Relaxed structures from a DFT study of an N vacancy near the interface of Si3N4 on the polar faces of GaN

They can include metastable forms and reference structures, such as a clean host or a free molecule. Learned potentials proposed many of the starting structures, and made any amorphous part.

A periodic cell (Ga150H42N291Si100, charge +2, net moment 1 μB), relaxed in HSE06:
583
Lattice="11.0371 11.4701 0 -11.9201 11.4701 0 -0.2932 -0.2245 23.9293" pbc="T T T"
H -4.239 10.298 0.019
H 7.241 10.318 0.028
N -1.76 12.703 0.442
N 9.72 12.705 0.444
N 0.028 6.63 0.538
N -0.411 18.099 0.537
N -2.296 4.406 0.681
N -2.734 15.874 0.681
N 0.761 3.568 0.832
N 2.162 8.858 0.84
N -0.944 9.636 0.785
N -7.175 11.088 0.773
N 4.304 11.092 0.778
N -4.925 13.436 0.822
N 6.552 13.442 0.822
N -8.082 14.185 0.834
N 3.397 14.187 0.834
N 0.321 15.037 0.83
N -5.787 16.452 0.76
N 5.689 16.454 0.756
N 1.725 20.329 0.832
N -1.382 21.108 0.788
N 3.053 5.777 0.923
N -3.176 7.359 0.923
N -6.214 8.08 0.894
N 5.267 8.082 0.918
N -10.235 11.904 0.863
N 1.242 11.905 0.867
N 2.615 17.248 0.884
N -3.61 18.827 0.933
N -4.063 10.402 1.006
N 7.419 10.411 1.017
Ga -3.177 13.967 1.242
Ga 8.301 13.975 1.242
Ga -1.351 7.84 1.342
Ga -2.253 10.974 1.309
Ga 9.239 10.98 1.308
Ga -1.773 19.31 1.341
Ga 0.403 1.683 1.352
Ga -0.531 4.876 1.407
Ga -3.635 5.563 1.449
Ga 4.76 6.25 1.381
Ga 1.765 7.032 1.362
Ga 0.829 10.188 1.385
Ga -5.393 11.737 1.441
Ga 6.086 11.752 1.441
Ga -8.541 12.368 1.445
Ga 2.931 12.383 1.443
Ga -0.044 13.156 1.353
Ga -6.232 14.638 1.397
Ga 5.247 14.653 1.4
Ga -0.965 16.346 1.406
Ga -4.067 17.025 1.446
Ga 4.313 17.734 1.409
Ga 1.341 18.502 1.358
Ga 0.402 21.653 1.387
Ga 2.575 4.067 1.461
Ga 7.019 8.623 1.54
Ga -7.561 9.338 1.488
Ga 3.905 9.351 1.472
Ga 2.139 15.556 1.458
Ga -4.482 8.615 1.556
N 0.353 1.743 3.335
N -0.513 4.834 3.333
N -1.376 7.847 3.309
N -2.262 10.939 3.294
N 9.22 10.938 3.297
N -0.09 13.215 3.336
N -3.123 13.976 3.268
N 8.356 13.977 3.268
N -0.954 16.304 3.332
N 1.249 18.562 3.349
N -1.814 19.318 3.311
N 2.566 3.997 3.41
N -3.605 5.551 3.373
N 4.813 6.314 3.409
N 1.684 7.092 3.356
N -7.571 9.365 3.409
N 3.905 9.367 3.428
N 0.811 10.124 3.365
N -5.389 11.664 3.398
N 6.09 11.668 3.403
N -8.444 12.418 3.402
N 3.032 12.42 3.403
N -6.27 14.733 3.367
N 5.21 14.735 3.366
N 2.125 15.472 3.404
N -4.046 17.02 3.376
N 4.374 17.789 3.382
N 0.372 21.593 3.364
N -4.478 8.613 3.461
N 7.006 8.616 3.481
Ga 5.231 8.085 3.892
Ga -4.905 13.46 3.942
Ga 6.572 13.479 3.947
Ga 0.793 3.508 3.989
Ga -2.272 4.272 3.975
Ga 3.002 5.799 3.954
Ga -0.068 6.6 4.013
Ga -3.134 7.335 4.012
Ga 2.099 8.859 4.008
Ga -0.96 9.647 3.968
Ga -4.026 10.426 4.002
Ga 7.464 10.451 3.989
Ga 4.346 11.179 4.042
Ga -10.238 11.922 3.977
Ga 1.235 11.927 3.974
Ga -1.831 12.705 3.987
Ga 9.651 12.714 3.983
Ga -8.021 14.197 4.022
Ga 3.458 14.214 4.019
Ga 0.361 14.981 3.992
Ga -2.702 15.731 3.974
Ga -5.805 16.484 4.005
Ga 5.66 16.505 4.015
Ga 2.584 17.279 3.971
Ga -0.487 18.068 4.008
Ga -3.551 18.792 3.999
Ga 1.682 20.332 4.018
Ga -1.385 21.119 3.971
Ga -6.251 8.084 4.054
Ga -7.135 11.155 4.052
N 0.799 3.511 5.948
N -2.267 4.276 5.929
N 3.009 5.808 5.934
N -0.959 9.643 5.931
N 7.454 10.427 5.949
N -4.908 13.452 5.921
N 6.564 13.456 5.926
N 0.367 14.979 5.949
N -2.707 15.745 5.929
N 2.581 17.275 5.94
N -3.573 18.803 5.947
N -1.396 21.116 5.935
N -1.388 1.23 5.95
N -0.068 6.582 5.962
N -3.138 7.342 5.954
N -6.253 8.095 5.988
N -9.35 8.874 5.967
N 2.121 8.865 5.962
N -4.026 10.411 5.955
N -7.137 11.159 5.996
N 4.351 11.164 5.99
N -10.235 11.929 5.955
N 1.247 11.924 5.956
N -1.827 12.69 5.953
N -8.019 14.214 5.977
N 3.462 14.217 5.972
N -5.795 16.498 5.953
N 5.673 16.503 5.958
N -0.505 18.046 5.957
Ga 0.38 1.729 6.623
Ga -2.718 2.5 6.585
Ga 2.552 3.989 6.602
Ga -0.51 4.788 6.593
Ga -3.599 5.554 6.564
Ga 1.691 7.077 6.607
Ga -1.387 7.875 6.604
Ga -4.478 8.622 6.576
Ga 7.21 8.685 6.63
Ga -7.583 9.368 6.611
Ga -10.662 10.151 6.619
Ga 0.767 10.167 6.625
Ga -2.273 10.911 6.611
Ga 9.248 10.934 6.617
Ga -5.361 11.669 6.597
Ga 6.123 11.699 6.612
Ga -8.476 12.425 6.621
Ga 2.984 12.472 6.626
Ga -0.068 13.205 6.622
Ga -3.154 13.957 6.584
Ga -6.242 14.669 6.595
Ga 5.233 14.721 6.591
Ga 2.133 15.501 6.597
Ga -0.937 16.253 6.591
Ga -4.022 17.008 6.576
Ga 4.342 17.77 6.597
Ga 1.28 18.554 6.592
Ga -1.775 19.345 6.607
Ga 4.728 6.082 6.656
Ga 3.735 9.521 6.676
N -2.721 2.495 8.535
N -0.488 4.789 8.541
N -3.6 5.563 8.499
N -6.692 6.287 8.543
N 4.788 6.287 8.536
N 1.715 7.086 8.537
N -4.484 8.626 8.519
N 6.991 8.623 8.507
N -7.589 9.355 8.549
N 3.893 9.353 8.545
N -3.163 13.965 8.534
N -6.254 14.707 8.539
N 5.224 14.705 8.54
N -0.929 16.259 8.54
N -4.041 17.032 8.502
N 1.274 18.556 8.532
N -1.815 19.372 8.548
N 0.387 1.726 8.592
N 2.577 4.019 8.553
N -1.371 7.903 8.55
N -10.666 10.145 8.587
N 0.816 10.143 8.587
N -2.265 10.907 8.569
N 9.21 10.905 8.569
N -5.373 11.664 8.557
N 6.106 11.664 8.561
N -8.475 12.435 8.573
N 3.005 12.431 8.573
N -0.053 13.196 8.591
N 2.135 15.487 8.554
Ga -2.277 4.301 9.132
Ga -0.068 6.596 9.146
Ga -3.15 7.353 9.124
Ga -6.247 8.08 9.143
Ga 5.232 8.077 9.142
Ga -2.707 15.76 9.135
Ga -0.49 18.065 9.144
Ga -3.571 18.804 9.139
Ga -1.393 1.231 9.2
Ga 0.827 3.51 9.246
Ga -5.353 5.018 9.16
Ga 2.988 5.792 9.22
Ga 2.109 8.85 9.244
Ga -9.344 8.857 9.223
Ga -4.038 10.394 9.193
Ga 7.446 10.418 9.21
Ga -7.16 11.136 9.18
Ga 4.326 11.161 9.199
Ga -1.835 12.694 9.197
Ga -4.925 13.441 9.194
Ga 6.552 13.46 9.195
Ga -8.025 14.213 9.223
Ga 3.455 14.226 9.221
Ga 0.394 14.982 9.243
Ga -5.774 16.468 9.178
Ga 2.573 17.269 9.202
Ga -0.942 9.677 9.293
Ga -10.214 11.908 9.283
Ga 1.26 11.912 9.286
Ga -1.371 21.15 9.295
N -3.135 7.373 11.036
N -3.58 18.845 11.037
N -1.418 1.238 11.134
N -2.279 4.336 11.052
N -5.337 4.978 11.108
N 3.007 5.801 11.148
N -0.059 6.631 11.06
N -6.233 8.041 11.076
N 5.245 8.041 11.063
N -7.199 11.087 11.112
N 4.281 11.083 11.117
N -1.858 12.71 11.133
N -2.722 15.808 11.053
N -5.78 16.451 11.111
N 2.563 17.269 11.144
N -0.504 18.101 11.059
N 0.83 3.526 11.235
N -9.334 8.829 11.177
N 2.147 8.828 11.182
N -4.05 10.391 11.16
N 7.426 10.39 11.162
N -4.928 13.431 11.155
N 6.55 13.429 11.156
N -8.024 14.224 11.17
N 3.454 14.221 11.17
N 0.387 14.996 11.234
N -0.926 9.738 11.318
N -10.206 11.891 11.255
N 1.273 11.89 11.254
N -1.37 21.209 11.318
Ga -2.704 2.563 11.703
Ga -0.52 4.863 11.66
Ga -3.608 5.619 11.72
Ga -6.681 6.246 11.71
Ga 4.798 6.244 11.717
Ga -1.392 7.892 11.738
Ga -4.482 8.581 11.708
Ga 6.997 8.582 11.714
Ga -5.445 11.623 11.722
Ga 6.035 11.631 11.73
Ga -3.146 14.03 11.703
Ga -0.958 16.333 11.66
Ga -4.046 17.087 11.727
Ga -1.826 19.364 11.74
Ga 0.354 1.707 11.847
Ga 1.669 7.047 11.828
Ga -7.548 9.275 11.752
Ga 3.931 9.275 11.763
Ga -0.09 13.179 11.846
Ga -6.256 14.677 11.787
Ga 5.223 14.685 11.783
Ga 1.233 18.519 11.82
Ga 2.604 4.043 11.932
Ga -2.355 10.999 11.873
Ga 9.129 11 11.881
Ga -8.434 12.424 11.863
Ga 3.039 12.43 11.868
Ga 2.163 15.521 11.928
Ga -10.546 10.1 12.014
Ga 0.924 10.102 12.018
H 0.213 1.514 13.389
H -8.203 12.575 13.442
H 3.27 12.564 13.444
H -0.223 12.98 13.388
N -2.53 2.946 13.55
N -0.68 5.192 13.589
N -3.392 5.767 13.632
N -6.461 6.088 13.603
N 5.018 6.089 13.605
N -1.485 7.808 13.631
N -4.497 8.268 13.594
N 6.98 8.266 13.593
N -5.81 11.484 13.554
N 5.668 11.483 13.558
N -2.972 14.417 13.55
N -1.122 16.663 13.588
N -3.834 17.236 13.634
N -1.928 19.278 13.631
N 1.397 7.127 13.742
N -7.422 8.67 13.74
N 4.059 8.67 13.739
N 0.954 18.598 13.739
N 2.951 4.275 13.802
N 2.51 15.742 13.801
N -2.89 11.464 13.937
N 8.589 11.462 13.936
N -6.341 14.595 13.873
N 5.137 14.591 13.875
H -0.015 4.529 14.014
N -9.914 9.81 13.957
N 1.566 9.809 13.957
H -0.457 15.999 14.014
Si -2.322 4.567 14.082
H -7.215 9.601 14.128
H 4.266 9.601 14.13
H -5.372 14.849 14.092
H 6.106 14.848 14.091
Si -2.762 16.036 14.084
Si -3.081 7.408 14.154
Si -5.985 7.597 14.196
Si 5.495 7.597 14.201
Si -3.521 18.877 14.156
Si -0.223 6.829 14.269
Si -0.662 18.3 14.268
Si -7.367 16.107 14.366
Si 4.111 16.109 14.364
H 0.46 2.65 14.469
Si 2.38 8.332 14.486
H -2.153 10.97 14.489
H 9.328 10.97 14.491
H 0.018 14.12 14.468
Si 1.94 19.803 14.483
Si -4.514 11.176 14.624
Si 6.966 11.177 14.628
Si -6.301 12.804 14.597
Si 5.18 12.808 14.601
Si -3.073 13.183 14.717
Si 8.407 13.185 14.717
N 0.559 3.398 15.158
N 0.117 14.867 15.157
Si 2.179 3.908 15.276
Si -10.578 10.594 15.254
Si 0.9 10.594 15.255
N -4.651 12.841 15.291
N 6.831 12.84 15.293
Si 1.738 15.377 15.275
N -10.391 12.271 15.509
N 1.088 12.27 15.509
N -2.268 4.318 15.746
N -0.801 10.644 15.675
N -2.71 15.788 15.747
N -1.243 22.115 15.676
N -8.547 14.21 15.848
N 2.931 14.208 15.848
N -1.367 1.834 15.907
N -5.786 7.642 15.904
N 5.694 7.643 15.907
N -3.011 7.849 15.857
N -4.888 10.169 15.926
N 6.591 10.169 15.928
N -7.255 11.936 15.905
N 4.225 11.935 15.906
N -1.809 13.303 15.907
N -3.454 19.32 15.858
N -0.391 6.78 16.015
N -0.834 18.249 16.014
N -7.216 16.298 16.093
N 4.261 16.297 16.093
Si -0.858 3.457 16.175
N -8.673 8.038 16.169
N 2.808 8.038 16.169
Si -1.299 14.926 16.175
Si -0.09 0.8 16.284
Si -0.533 12.27 16.283
Si -8.893 12.647 16.28
Si 2.586 12.647 16.281
H -2.435 5.101 16.362
N 1.951 5.252 16.405
Si -4.442 8.582 16.438
Si 7.038 8.583 16.442
H -2.874 16.572 16.363
N 1.508 16.721 16.404
Si -1.674 7.576 16.899
Si -7.101 7.925 16.9
Si 4.378 7.925 16.903
N -10.189 10.021 16.891
N 1.29 10.02 16.892
Si -6.203 10.861 16.919
Si 5.276 10.862 16.922
Si -2.115 19.046 16.9
Si -7.385 14.807 16.988
Si 4.093 14.807 16.988
H -5.503 13.519 17.071
H 5.977 13.52 17.074
Si 3.444 5.39 17.208
Si 0.493 5.747 17.157
Si 3.002 16.861 17.206
Si 0.051 17.216 17.156
Si -0.362 10.192 17.296
Si -0.803 21.662 17.296
N -7.232 9.574 17.52
N 4.247 9.574 17.523
N -0.407 4.21 17.616
Si -8.966 9.16 17.596
Si 2.513 9.161 17.599
N -0.849 15.68 17.615
N -6.231 13.82 17.722
N 5.246 13.82 17.723
H -4.668 6.046 17.845
H -5.11 17.517 17.847
N -1.175 8.908 17.935
N -9.327 12.825 17.925
N 2.151 12.822 17.926
N -1.618 20.379 17.935
N -0.14 0.308 18.002
N -0.581 11.778 18.002
N -2.077 6.426 18.091
N 4.063 6.696 18.103
N -2.519 17.897 18.092
N 3.621 18.166 18.101
N 3.501 4.001 18.207
N -4.394 8.764 18.151
N 7.083 8.764 18.155
N -5.073 11.585 18.173
N 6.403 11.585 18.177
N 3.058 15.47 18.206
H -9.873 12.083 18.336
H 1.601 12.083 18.334
N 0.605 6.744 18.588
N 0.161 18.214 18.587
H -3.175 13.61 18.674
H 8.301 13.611 18.681
Si -3.547 5.988 18.799
Si -3.989 17.458 18.8
Si -4.108 10.356 18.875
Si 7.369 10.357 18.88
Si -9.244 14.196 18.94
Si 2.236 14.195 18.939
N -1.823 2.205 19.12
Si -1.413 3.887 19.053
N -2.265 13.675 19.119
Si -1.854 15.357 19.052
Si -6.014 12.741 19.152
Si 5.461 12.743 19.155
N -3.119 4.424 19.342
N -9.367 8.843 19.33
N 2.114 8.844 19.333
N -3.561 15.893 19.342
Si -1.11 0.68 19.416
Si -0.91 6.51 19.375
Si -1.552 12.15 19.416
Si -1.351 17.98 19.376
N -2.498 10.669 19.495
N 8.979 10.669 19.497
Si -1.368 9.294 19.635
Si -1.81 20.764 19.635
Si -4.975 8.12 19.715
Si 6.503 8.119 19.718
Si 4.276 6.274 19.824
Si 3.837 17.745 19.821
Si 1.605 7.263 19.935
Si 1.164 18.733 19.932
N 1.304 3.028 19.968
N -6.938 11.399 19.953
N 4.542 11.394 19.96
N 0.867 14.498 19.969
N -0.544 4.976 20.079
N -8.104 13.758 20.124
N 3.383 13.755 20.118
N -0.986 16.445 20.078
N -3.978 6.857 20.249
N -6.492 16.371 20.185
N 4.989 16.37 20.179
N 2.566 5.859 20.272
N -1.579 7.771 20.318
N -6.581 7.922 20.268
N 4.897 7.921 20.271
N -4.835 9.749 20.314
N 6.643 9.747 20.319
N 2.124 17.328 20.269
N -4.422 18.325 20.251
N -2.025 19.242 20.319
Si -4.366 4.042 20.435
N -5.521 13.946 20.365
N 5.961 13.945 20.367
Si -4.808 15.511 20.434
N -9.778 11.786 20.503
N 1.702 11.785 20.505
Si 1.13 4.656 20.61
N -0.023 9.886 20.585
Si -9.757 10.059 20.571
Si 1.72 10.06 20.573
Si 0.69 16.127 20.609
N -0.465 21.356 20.584
Si -6.692 9.735 20.797
Si 4.785 9.732 20.801
Si -8.144 12.195 20.798
Si 3.335 12.197 20.799
Si -7.022 14.828 20.756
Si 4.459 14.83 20.755
Si 1.135 1.597 21.049
Si 0.694 13.068 21.05
N -0.485 0.932 21.137
H -0.381 10.698 21.101
N -0.926 12.403 21.136
H -0.822 22.168 21.1
Si -2.786 7.371 21.466
H 0.152 8.22 21.498
Si -3.229 18.838 21.468
N 0.255 18.83 21.546
H -0.29 19.69 21.495
N 0.698 7.362 21.551
N -8.335 9.884 21.665
N 3.142 9.881 21.672
Si -4.213 10.087 21.911
Si 7.266 10.083 21.915
N -3.546 11.745 22.148
N -4.114 4.299 22.174
N 7.933 11.74 22.154
N -4.555 15.768 22.175
N 0.779 4.828 22.323
N -3.276 8.738 22.325
N 8.195 8.73 22.335
N 0.335 16.297 22.32
N -1.933 6.024 22.362
N -5.944 10.143 22.399
N 5.534 10.138 22.408
N -7.401 15.099 22.417
N 4.077 15.1 22.413
N -2.375 17.493 22.363
Si -1.668 1.254 22.494
N 1.676 2.298 22.538
N -1.356 3.029 22.525
H -4.353 12.293 22.461
H 7.125 12.293 22.454
N -7.845 12.403 22.475
N 3.633 12.405 22.477
Si -2.111 12.724 22.494
N 1.235 13.767 22.538
N -1.798 14.499 22.523
H -5.99 6.119 22.56
H 5.487 6.118 22.572
Si -0.169 6.231 22.633
Si -0.607 17.701 22.634
Si -2.509 4.395 22.832
Si -2.947 15.862 22.831
Si -7.423 10.822 22.948
Si 4.055 10.825 22.947
Si -6.13 16.186 22.927
Si 5.345 16.191 22.931
Si 0.379 3.349 23.035
Si -8.494 13.869 23.038
Si 2.986 13.875 23.039
Si -0.061 14.819 23.035
H 1.921 8.636 23.748
H -1.31 9.394 23.696
H 1.487 20.107 23.741
H -1.742 20.866 23.698
H -3.52 7.297 23.844
H -6.466 7.911 23.806
H 5.019 7.92 23.829
H -3.948 18.766 23.852
